Relaxed structures: amorphous Si74Y26 oxynitride with 5% N

A learned potential made each cell by melting and quenching, and set its density. DFT then relaxed only the atoms.

A cell of the glass (N3O48Si21Y7), relaxed in r2SCAN:
79
Lattice="10.3782 0 0 0 10.3782 0 0 0 10.3782" pbc="T T T"
O 7.781 6.681 0.024
O 2.309 6.364 0.172
Si 2.532 0.615 0.577
O 5.302 5.971 0.724
O 1.365 9.865 0.844
O 5.845 10.364 0.798
O 8.655 9.078 1.015
Y 0.572 5.479 1.094
O 8.028 2.767 1.48
O 3.271 1.201 1.827
Si 5.487 5.492 2.308
O 5.238 3.938 2.435
O 9.702 6.441 2.517
Y 10.151 9.553 2.591
Y 6.898 9.913 2.586
O 6.988 6.044 2.715
O 8.738 0.928 3.067
Si 8.426 2.532 3.069
O 1.815 3.989 3.1
O 4.268 6.265 3.105
O 9.682 3.564 3.204
Y 3.699 2.698 3.3
Si 8.346 6.758 3.365
O 8.219 8.381 3.444
O 4.373 8.813 3.659
O 5.87 0.432 4.21
Si 0.612 3.812 4.163
O 7.406 2.982 4.279
Si 4.375 7.317 4.318
O 0.851 9.137 4.359
O 3.402 0.945 4.692
Si 4.502 10.108 4.707
N 8.437 6.208 5.002
O 5.81 7.024 4.976
O 0.713 2.454 5.063
O 0.507 5.128 5.137
O 4.852 3.149 5.26
Si 6.424 3.362 5.541
O 3.262 7.256 5.502
Si 9.849 6.111 5.939
Si 6.975 6.396 5.872
Si 0.585 9.107 5.929
O 6.628 4.835 6.201
O 10.296 0.199 6.338
O 10.283 7.641 6.296
N 4.415 9.597 6.342
Si 0.529 1.712 6.525
Si 3.345 8.37 6.744
Y 4.096 1.606 6.754
O 6.66 2.342 6.838
O 7.186 7.542 6.999
O 1.832 9.034 7.005
N 1.966 1.788 7.372
O 9.827 2.689 7.366
O 9.64 5.356 7.424
O 7.429 10.302 7.398
Si 6.958 1.32 8.044
Si 7.21 8.794 7.997
O 3.345 7.49 8.14
Si 10.065 4.029 8.25
O 3.696 3.351 8.618
O 5.761 6.004 8.625
O 5.453 1.025 8.691
Si 2.215 2.721 8.728
O 1.252 4.109 8.762
O 8.586 8.604 8.828
O 5.904 8.874 8.996
Y 3.771 5.533 9.11
O 7.844 1.888 9.279
Y 1.808 8.263 9.596
O 9.387 3.935 9.782
Si 5.204 10.141 9.762
O 3.533 10.061 9.902
Si 6.516 5.787 9.987
O 1.916 1.879 10.095
O 6.848 4.202 10.074
Si 8.002 3.144 10.298
O 10.304 7.293 10.266
Si 8.807 7.944 10.279

A cell of the glass (N2O51Si21Y8), relaxed in r2SCAN:
82
Lattice="10.5139 0 0 0 10.5139 0 0 0 10.5139" pbc="T T T"
Si 8.084 7.779 0.1
O 10.076 2.435 0.254
O 5.835 5.19 0.352
Y 1.424 4.251 0.56
N 6.424 10.431 0.647
O 9.467 8.178 0.694
Si 8.72 3.258 0.796
O 3.387 5.573 0.916
O 3.308 8.665 1.08
O 6.894 7.835 1.234
O 10.056 0.165 1.449
Si 4.755 4.931 1.557
O 7.679 2.437 1.651
O 9.44 4.431 1.682
Y 0.896 8.229 1.721
O 4.455 3.387 1.887
Si 6.579 9.293 1.882
Y 5.75 1.605 2.009
O 0.737 6.122 2.128
O 3.559 0.704 2.208
Si 3.618 9.595 2.394
O 1.149 3.703 2.837
O 5.223 9.318 2.787
Si 0 4.883 2.867
O 7.778 9.875 2.853
Si 9.333 10.364 2.881
O 5.368 5.553 2.988
O 2.44 9.139 3.411
O 10.3 9.203 3.41
Y 2.955 2.454 3.519
O 9.446 1.203 3.779
O 5.235 1.717 4.157
O 9.783 5.222 4.286
Si 5.265 4.908 4.491
O 3.753 4.343 4.638
O 6.401 3.865 4.953
O 1.242 6.742 4.983
Y 1.027 9.055 5.214
O 1.945 1.752 5.262
Si 9.157 1.322 5.382
Si 6.132 2.291 5.356
Si 10.237 6.322 5.414
O 9.544 7.755 5.476
O 7.578 1.622 5.588
O 5.276 6.012 5.776
Y 2.938 5.977 5.977
O 3.097 8.255 6.028
O 9.555 10.416 6.011
O 10.061 2.484 6.078
Si 1.144 2.51 6.419
O 1.543 4.106 6.688
O 5.308 2.126 6.767
O 7.239 7.403 6.884
O 10.227 5.805 6.973
O 4.881 10.019 6.964
Si 6.025 6.502 7.198
Y 8.825 8.776 7.225
Si 3.943 8.758 7.258
O 0.508 8.922 7.66
Si 5.11 0.897 7.8
O 1.504 1.84 7.833
Si 0.907 5.15 7.886
O 4.775 7.43 7.889
O 2.27 6.061 8.079
O 6.245 5.272 8.265
O 2.99 9.091 8.549
O 6.52 0.653 8.562
O 3.845 1.113 8.776
Si 1.358 9.176 8.989
Si 2.289 1.472 9.201
O 0.396 4.623 9.263
O 7.64 8.834 9.361
O 8.855 0.48 9.617
Si 7 5.117 9.73
N 1.16 0.211 9.777
Si 7.311 10.427 9.774
O 7.996 6.368 9.856
O 7.915 3.815 9.978
Y 3.409 7.23 9.961
O 1.346 7.924 10.016
O 2.412 2.599 10.302
Si 10.19 0.815 10.491

A cell of the glass (N3O48Si21Y7), relaxed in r2SCAN:
79
Lattice="10.3782 0 0 0 10.3782 0 0 0 10.3782" pbc="T T T"
Si 2.608 2.999 0.371
O 2.034 4.493 0.545
Si 1.063 5.774 0.504
O 9.761 9.489 0.462
O 1.435 1.858 0.631
Y 7.393 2.754 0.884
O 6.279 4.986 0.853
Si 8.314 9.047 0.939
O 7.363 0.013 1.238
O 9.416 1.794 1.174
O 10.099 5.358 1.349
Si 3.178 7.66 1.303
O 3.755 2.736 1.442
O 1.657 7.015 1.385
O 4.23 6.454 1.622
Si 0.416 1.819 1.992
Si 5.449 5.482 2.208
O 5.687 1.471 2.492
O 8.378 8.331 2.465
O 3.116 8.809 2.457
Si 6.815 0.315 2.75
O 8.354 3.856 2.657
Si 9.84 4.486 2.723
O 0.616 3.28 2.751
Si 4.517 2.712 2.879
O 6.426 6.578 2.927
O 0.81 0.709 3.082
N 5.291 4.135 3.19
O 6.074 9.262 3.185
Si 7.077 7.931 3.41
Y 1.002 8.718 3.47
O 7.829 0.814 3.832
O 3.58 1.911 3.948
O 9.912 5.266 4.159
Y 4.094 10.116 4.152
O 1.496 6.917 4.357
Y 1.47 2.365 5.031
Y 7.86 3.632 4.972
O 7.349 7.86 4.986
O 9.705 2.516 5.143
Si 0.842 5.723 5.185
O 2.356 9.607 5.249
O 1.69 4.392 5.396
O 10.301 9.156 5.461
Y 8.984 0.579 5.687
O 5.235 10.214 5.921
O 7.686 5.434 6.045
O 5.305 6.491 6.213
Si 6.912 6.808 6.193
Si 1.185 9.622 6.414
O 7.437 2.114 6.629
O 0.367 6.286 6.673
O 0.897 0.811 6.773
O 4.324 1.914 7.255
Si 4.903 0.389 7.381
O 3.988 4.489 7.414
Si 4.461 6.027 7.521
O 7.118 7.65 7.575
O 3.303 7.118 7.703
O 8.701 0.233 7.868
N 1.363 8.667 7.898
Si 0.475 7.137 8.043
Si 7.518 1.382 8.07
O 3.822 9.792 8.129
Si 4.408 3.168 8.306
O 6.165 0.544 8.409
Si 2.989 8.476 8.533
O 9.419 7.603 8.563
Si 7.913 7.234 8.916
O 5.237 6.146 8.959
N 5.825 3.442 9.191
O 7.713 5.642 9.237
O 8.243 2.108 9.348
O 3.107 2.798 9.254
O 0.976 6.221 9.328
Y 10.073 0.762 9.492
Si 6.221 5.018 9.573
O 3.235 8.243 10.143
O 7.529 8.1 10.26

A cell of the glass (N3O48Si21Y7), relaxed in r2SCAN:
79
Lattice="10.3782 0 0 0 10.3782 0 0 0 10.3782" pbc="T T T"
Si 3.563 1.203 0.122
O 7.297 9.08 0.083
Y 3.076 4.091 0.319
O 2.438 8.412 0.541
O 4.418 5.718 0.582
O 2.16 0.939 0.851
N 4.482 2.346 0.901
O 1.503 5.672 0.893
O 7.174 1.987 1.015
O 9.518 4.108 1.277
O 6.853 6.813 1.308
Si 6.632 8.408 1.36
O 4.969 8.589 1.351
Si 5.874 2.633 1.771
O 6.223 4.229 1.808
Y 1.043 9.776 1.819
Si 6.649 5.633 2.394
O 2.178 3.819 2.523
Si 1.626 5.455 2.509
Si 9.301 4.546 2.819
O 7.037 8.994 2.816
O 9.712 8.928 2.87
O 8.072 5.513 3.12
O 0.649 1.573 3.245
O 0.199 5.42 3.246
O 2.611 6.469 3.201
O 5.765 2.224 3.358
Y 4.073 7.906 3.463
O 2.417 9.533 3.519
O 9.014 3.197 3.642
O 5.678 6.167 3.619
Si 1.884 2.65 3.666
Si 8.409 9.376 3.669
O 8.499 0.632 3.758
Si 9.57 1.757 4.082
N 3.215 1.706 4.16
Si 4.708 2.538 4.565
O 4.352 4.163 4.606
Si 3.085 0.071 4.695
O 1.293 3.558 4.867
O 4.399 9.538 5.04
Si 5.199 5.477 5.09
O 8.121 8.838 5.194
O 9.976 1.802 5.65
O 4.326 6.771 5.607
O 5.126 2.111 6.031
Si 0.316 3.21 6.126
O 6.28 4.98 6.166
O 2.333 10.321 6.181
O 9.606 4.25 6.549
O 10.245 9.466 6.504
Si 8.842 8.652 6.648
O 9.05 7.133 7.043
Y 3.966 8.394 7.013
O 1.406 2.912 7.296
Si 1.21 9.827 7.266
Y 8.162 5.335 7.639
Y 5.182 3.43 7.714
O 1.891 8.476 7.892
O 8.071 9.315 7.945
O 1.014 0.596 8.413
Si 1.49 2.122 8.673
O 3.723 4.921 8.671
O 6.402 2.1 8.797
O 6.224 5.37 8.848
O 3.074 2.137 9.125
N 4.489 7.642 9.075
O 9.923 5.477 9.323
O 8.537 3.344 9.406
Si 4.819 5.979 9.409
Si 8.532 9.552 9.497
Y 0.945 7.201 9.604
O 8.663 0.777 9.697
Si 7.612 2.022 9.817
O 0.781 3.086 9.817
O 4.142 10.192 9.85
O 9.911 8.806 9.956
Si 9.831 4.06 10.083
Si 3.965 8.631 10.349

A cell of the glass (N2O51Si21Y8), relaxed in r2SCAN:
82
Lattice="10.5139 0 0 0 10.5139 0 0 0 10.5139" pbc="T T T"
O 0.753 5.042 0.134
N 8.628 5.667 0.44
O 5.59 0.993 0.515
Si 8.145 4.026 0.475
Si 8.256 9.436 0.497
O 4.164 5.15 0.625
O 6.248 6.938 0.744
O 6.539 3.981 0.817
O 3.107 9.518 1.131
Y 1.095 3.341 1.232
Si 7.668 6.719 1.379
O 9.144 3.239 1.471
O 7.724 0.07 1.599
O 8.462 8.182 1.586
Si 6.17 0.529 1.912
Si 3.733 5.247 2.176
O 2.76 6.532 2.336
O 3.034 3.841 2.537
Si 3.651 10.06 2.518
O 5.267 9.861 2.565
O 3.254 1.086 2.793
O 6.355 1.745 2.926
O 7.57 6.161 2.933
O 10.044 0.187 2.954
Y 8.682 1.799 2.976
O 5.009 5.346 3.22
O 0.464 7.836 3.198
O 0.749 5.283 3.364
Si 1.548 6.71 3.413
O 0.393 2.716 3.505
Y 9.288 8.917 3.762
O 2.837 9.361 3.786
Si 6.439 5.601 3.942
Y 1.341 0.738 4.066
Y 4.525 2.654 4.059
Si 0.312 4.105 4.367
O 6.757 4.095 4.526
O 9.273 4.294 4.758
O 2.339 7.002 4.839
O 7.216 9.211 4.842
O 8.264 1.899 5.149
O 2.615 2.046 5.249
O 6.424 6.618 5.203
Si 3.02 8.434 5.157
O 4.604 8.426 5.349
O 0.007 10.005 5.45
Si 8.033 3.49 5.452
Si 6.199 8.183 5.625
O 1.226 4.198 5.682
O 5.55 1.811 5.79
O 3.955 4.072 5.975
Si 2.519 3.359 6.197
O 2.242 9.172 6.376
Y 6.931 0.462 6.495
Si 0.801 9.838 6.849
N 7.741 3.793 7.042
O 6.439 8.576 7.16
Y 5.518 3.436 7.421
O 1.139 0.717 7.579
O 10.161 2.754 7.823
O 2.301 3.012 7.763
O 10.349 9.001 7.852
Si 8.98 3.811 8.182
O 5.982 1.296 8.346
Si 1.053 2.134 8.399
O 9.655 5.264 8.515
O 5.716 5.213 8.962
Y 5.931 7.56 9.174
O 4.066 8.412 9.403
O 3.637 0.513 9.467
Si 0.122 8.919 9.46
Si 4.989 1.372 9.605
O 8.272 3.299 9.558
O 1.626 9.379 9.608
O 4.694 3.008 9.656
O 10.376 7.414 9.897
O 7.225 9.157 9.87
O 1.129 2.121 9.99
Si 10.059 5.852 9.999
Si 3.162 9.549 10.013
Si 5.323 4.42 10.309
O 9.691 9.865 10.392

A cell of the glass (N3O48Si21Y7), relaxed in r2SCAN:
79
Lattice="10.3782 0 0 0 10.3782 0 0 0 10.3782" pbc="T T T"
Si 5.162 1.343 0.063
Si 2.674 2.633 0.1
O 4.671 6.096 0.17
Si 9.096 4.018 0.315
O 7.79 8.218 0.324
O 8.782 2.391 0.467
O 7.738 4.787 0.788
Si 0.579 9.159 0.817
Si 6.87 9.488 0.891
O 0.004 0.27 0.995
Y 5.744 4.472 1.201
O 10.334 4.424 1.276
Si 9.126 1.187 1.462
O 7.883 0.143 1.596
O 5.354 1.984 1.578
Y 4.048 7.649 1.64
N 2.914 3.157 1.712
O 1.962 8.993 1.814
O 10.127 8.104 1.904
O 5.97 8.707 1.988
Si 4.134 2.42 2.736
Y 1.376 4.471 2.797
O 9.439 1.819 2.925
O 5.244 6.109 2.861
O 1.934 6.658 2.867
Y 7.968 7.751 2.937
Si 1.109 8.025 2.875
O 5.054 3.701 3.31
O 3.731 1.458 3.896
O 8.19 3.847 4.102
Si 8.527 2.287 4.201
Si 4.988 5.134 4.182
O 0.656 8.784 4.197
O 7.201 1.417 4.311
O 8.576 6.333 4.315
O 7.869 9.232 4.318
O 1.286 3.597 4.829
O 3.59 5.264 4.936
Si 7.914 5.115 5.108
Si 7.044 10.354 5.112
O 1.327 0.87 5.235
O 6.276 5.239 5.169
O 5.509 10.07 5.326
O 9.488 2.127 5.496
Si 1.033 9.64 5.523
Si 0.687 2.338 5.618
O 2.437 9.081 6.031
Y 3.814 0.656 6.053
O 7.802 0.296 6.538
O 8.514 4.888 6.6
O 10.202 9.44 6.578
Y 2.442 4.789 6.758
O 4.143 2.91 7.081
O 1.087 2.713 7.178
O 0.556 5.661 7.412
Si 9.025 10.196 7.443
O 4.382 9.775 7.847
Si 9.424 5.346 7.898
O 1.968 0.453 8.028
O 3.499 6.529 8.056
Y 2.351 8.638 8.243
O 9.756 1.014 8.28
Si 0.908 1.565 8.4
O 5.498 4.884 8.428
Si 4.711 3.453 8.471
O 8.367 9.158 8.467
O 8.62 6.593 8.602
N 6.023 7.673 8.769
Si 4.877 6.34 8.908
O 9.392 4.232 9.095
Si 7.725 7.818 9.069
Si 5.084 9.116 9.093
O 5.682 2.54 9.44
O 3.371 3.725 9.424
O 1.218 2.321 9.821
O 0.787 8.613 9.754
O 3.837 8.559 10.017
N 5.94 10.258 10.093
O 3.556 1.249 10.278
